Relaxed structures: Ge/Si0.34375Ge0.65625 on Ge0.875Sn0.125(110)

Each layer is strained to the substrate's lattice, and an alloy is one quasirandom cell.

Bulk Si0.34375Ge0.65625, strained in its (110) plane (21 Ge and 11 Si atoms), relaxed in r2SCAN+rVV10:
32
Lattice="8.1473 0 0 0 11.522 0 0 0 7.7774" pbc="T T T"
Ge 4.093 0.004 0.941
Si 0.01 5.742 0.943
Ge 6.105 4.341 0.968
Si 2.041 4.395 0.968
Si 4.062 5.75 0.996
Ge 6.11 10.036 0.967
Ge 2.038 10.098 0.967
Ge 8.13 11.499 0.977
Ge 4.104 1.493 2.913
Ge 8.116 1.485 2.907
Ge 2.027 2.917 2.887
Si 6.119 2.894 2.912
Si 4.102 7.198 2.885
Ge 8.119 7.18 2.911
Ge 2.067 8.593 2.911
Si 6.082 8.585 2.905
Ge 4.091 5.767 4.835
Ge 4.089 0.01 4.892
Ge 6.135 4.317 4.867
Ge 2.012 4.379 4.867
Si 8.13 5.764 4.891
Ge 6.106 10.027 4.864
Ge 2.042 10.091 4.865
Ge 8.133 11.507 4.856
Si 4.105 1.488 6.81
Ge 8.117 1.482 6.815
Ge 2.065 2.892 6.837
Si 6.084 2.87 6.811
Ge 4.101 7.204 6.836
Si 8.118 7.177 6.81
Ge 2.004 8.587 6.809
Si 6.139 8.58 6.814

A superlattice of the two layers (106 Ge and 22 Si atoms), relaxed in r2SCAN:
128
Lattice="8.1473 0 0 0 11.522 0 0 0 31.4254" pbc="T T T"
Ge 8.136 5.76 0.946
Ge 4.085 0.002 0.953
Ge 2.035 4.332 0.989
Ge 6.109 4.302 0.965
Ge 4.082 5.745 0.992
Ge 2.035 10.096 0.991
Ge 6.116 10.064 0.958
Ge 8.139 11.511 1.004
Ge 4.075 1.439 2.961
Ge 8.145 1.443 2.985
Ge 2.036 2.87 2.973
Ge 6.111 2.868 2.969
Ge 4.075 7.203 2.976
Ge 8.145 7.204 2.952
Ge 2.039 8.633 2.972
Ge 6.108 8.631 2.965
Ge 0 5.75 4.946
Ge 2.037 4.324 4.96
Ge 6.109 4.327 4.953
Ge 4.073 5.749 4.962
Ge 2.036 10.084 4.961
Ge 6.11 10.086 4.953
Ge 0 11.509 4.965
Ge 4.072 11.51 4.952
Ge 4.073 1.446 6.937
Ge 8.146 1.446 6.945
Ge 2.036 2.87 6.946
Ge 6.11 2.871 6.939
Ge -0.001 7.204 6.937
Ge 4.073 7.205 6.947
Ge 2.037 8.628 6.943
Ge 6.11 8.629 6.939
Ge 2.037 4.326 8.932
Ge 6.109 4.325 8.927
Ge 4.074 5.751 8.935
Ge 8.146 5.75 8.929
Ge 2.036 10.087 8.923
Ge 6.11 10.086 8.925
Ge 4.073 11.51 8.921
Ge 8.146 11.509 8.925
Ge 4.074 1.44 10.909
Ge 8.146 1.442 10.909
Ge 2.036 2.864 10.914
Ge 6.11 2.866 10.91
Ge 4.074 7.211 10.919
Ge 8.146 7.21 10.916
Ge 2.036 8.634 10.908
Ge 6.11 8.637 10.917
Ge 2.036 4.324 12.894
Ge 6.11 4.328 12.89
Ge 0.002 5.749 12.9
Ge 4.071 5.747 12.899
Ge 2.035 10.082 12.895
Ge 6.111 10.086 12.911
Ge 0.003 11.519 12.899
Ge 4.07 11.515 12.901
Ge 0.003 1.466 14.878
Ge 4.071 1.465 14.879
Ge 2.039 2.916 14.915
Ge 6.108 2.889 14.885
Ge 0.004 7.176 14.912
Ge 4.069 7.176 14.906
Ge 2.038 8.617 14.874
Ge 6.109 8.605 14.887
Si 2.041 4.395 16.843
Ge 2.04 10.092 16.839
Ge 4.084 11.515 16.849
Ge 8.137 11.501 16.836
Ge 6.107 4.369 16.866
Si 0.021 5.733 16.858
Si 4.054 5.756 16.868
Ge 6.106 10.058 16.87
Ge 4.103 1.502 18.796
Ge 8.117 1.491 18.768
Ge 2.029 2.919 18.76
Si 6.118 2.899 18.788
Si 4.101 7.205 18.756
Ge 8.12 7.183 18.803
Ge 2.065 8.591 18.785
Si 6.084 8.584 18.786
Ge 6.137 4.32 20.743
Ge 2.012 4.385 20.738
Ge 4.092 5.771 20.704
Ge 6.107 10.03 20.74
Ge 2.043 10.098 20.734
Ge 8.133 11.51 20.721
Ge 4.091 0.013 20.77
Si 8.13 5.766 20.774
Si 4.106 1.492 22.686
Ge 8.117 1.484 22.683
Ge 2.067 2.896 22.705
Si 6.084 2.872 22.686
Ge 4.103 7.208 22.703
Si 8.118 7.181 22.687
Ge 2.005 8.592 22.679
Si 6.141 8.583 22.689
Ge 4.093 0.009 24.595
Ge 6.106 4.346 24.617
Si 2.041 4.401 24.611
Si 0.013 5.744 24.59
Si 4.061 5.752 24.637
Ge 6.111 10.039 24.618
Ge 2.039 10.101 24.62
Ge 8.13 11.503 24.627
Ge 2.028 2.927 26.533
Si 4.102 7.197 26.526
Si 6.082 8.58 26.549
Ge 4.105 1.501 26.565
Ge 8.116 1.494 26.559
Si 6.118 2.902 26.561
Ge 8.119 7.179 26.555
Ge 2.068 8.593 26.564
Ge 4.093 0.008 28.535
Ge 6.136 4.32 28.52
Ge 2.012 4.386 28.517
Ge 4.092 5.773 28.48
Si 8.128 5.769 28.534
Ge 6.105 10.032 28.496
Ge 2.043 10.1 28.513
Ge 8.13 11.502 28.5
Ge 2.064 2.852 30.45
Si 8.114 7.209 30.427
Si 4.107 1.474 30.457
Ge 8.115 1.466 30.464
Si 6.086 2.854 30.454
Ge 4.106 7.237 30.458
Ge 2.003 8.602 30.462
Si 6.142 8.605 30.452
